Relaxed structures from a DFT study of the aqueous oxidation of the Si-H bond of Si(SiH3)(CH3)(OH)-H (a cluster model of silicon with carbon) by peracetic acid; 3 further explicit waters

They can include metastable forms and fragments. Learned potentials proposed many of the starting structures.

The reactants' complex (3 C, 18 H, 7 O and 2 Si atoms, singlet), relaxed in B3LYP-D4 in a continuum of water:
30
pbc="F F F"
C -0.85 -1.957 1.92
Si -1.29 -0.16 1.717
O -1.19 0.201 0.094
Si 0.106 1.258 2.977
H -2.692 0.06 2.185
O 0.247 -2.637 -2.345
O 0.974 -2.131 -1.222
C 1.42 -0.867 -1.393
C 2.234 -0.429 -0.216
O 1.188 -0.211 -2.389
O 1.44 2.553 -2.133
O -0.843 2.731 -0.645
O -2.042 -1.506 -1.819
H -1.481 -2.583 1.268
H 0.205 -2.138 1.661
H -1.012 -2.273 2.964
H -2.688 -2.094 -1.398
H 1.542 1.08 2.633
H -0.056 0.963 4.429
H -0.241 2.69 2.766
H -0.683 -2.262 -2.175
H 1.977 0.611 0.022
H 2.074 -1.073 0.656
H 3.296 -0.467 -0.508
H 1.437 1.585 -2.304
H 1.396 2.966 -3.009
H -0.037 2.737 -1.223
H -1.562 3.059 -1.205
H -1.093 1.153 -0.196
H -1.777 -0.86 -1.112

The products' complex (3 C, 18 H, 7 O and 2 Si atoms, singlet), relaxed in B3LYP-D4 in a continuum of water:
30
pbc="F F F"
C 0.419 -3.487 1.414
Si -0.139 -2.017 0.434
O -1.474 -2.459 -0.428
Si 1.507 -1.161 -1.023
H -0.608 0.092 1.214
O -0.501 -0.831 1.552
O -0.56 1.699 0.56
C 0.452 2.384 0.363
C 0.529 3.415 -0.721
O 1.551 2.242 1.063
O -2.586 1.592 -1.303
O -2.21 -0.851 -2.449
O 1.518 0.413 2.922
H -0.389 -3.828 2.084
H 1.295 -3.233 2.031
H 0.692 -4.321 0.749
H -1.865 1.693 -0.638
H 1.864 -2.147 -2.081
H 2.753 -0.828 -0.278
H 1.043 0.08 -1.7
H 2.354 -0.079 2.917
H 1.194 4.24 -0.437
H 0.952 2.924 -1.614
H -0.474 3.784 -0.97
H -2.456 2.324 -1.925
H 1.496 1.512 1.775
H -3.054 -1.117 -2.845
H -2.374 0.052 -2.072
H -1.773 -1.873 -1.175
H 0.841 -0.216 2.579

An intermediate (3 C, 18 H, 7 O and 2 Si atoms, singlet), relaxed in B3LYP-D4 in a continuum of water:
30
pbc="F F F"
C 1.621 0.449 -0.061
Si 0.208 -0.107 1.055
O 0.874 0.555 2.59
Si 0.199 -2.374 1.688
H -1.015 0.713 1.293
O -0.992 -0.482 -0.499
O -0.448 -1.328 -1.533
C -1.203 -2.404 -1.799
C -0.554 -3.264 -2.846
O -2.259 -2.649 -1.245
O -0.163 3.731 -0.049
O -1.207 1.969 -1.504
O 0.563 3.154 2.269
H 1.626 -0.051 -1.039
H 1.549 1.535 -0.231
H 2.587 0.26 0.435
H -0.103 3.449 2.91
H -1.052 -2.714 2.428
H 0.293 -3.337 0.554
H 1.33 -2.694 2.609
H -1.156 1.026 -1.164
H 0.268 -2.746 -3.355
H -0.16 -4.164 -2.346
H -1.317 -3.582 -3.571
H 0.128 3.435 0.932
H -0.599 2.955 -0.616
H 0.635 4.029 -0.519
H -2.151 2.156 -1.624
H 1.791 0.311 2.787
H 0.707 2.172 2.452
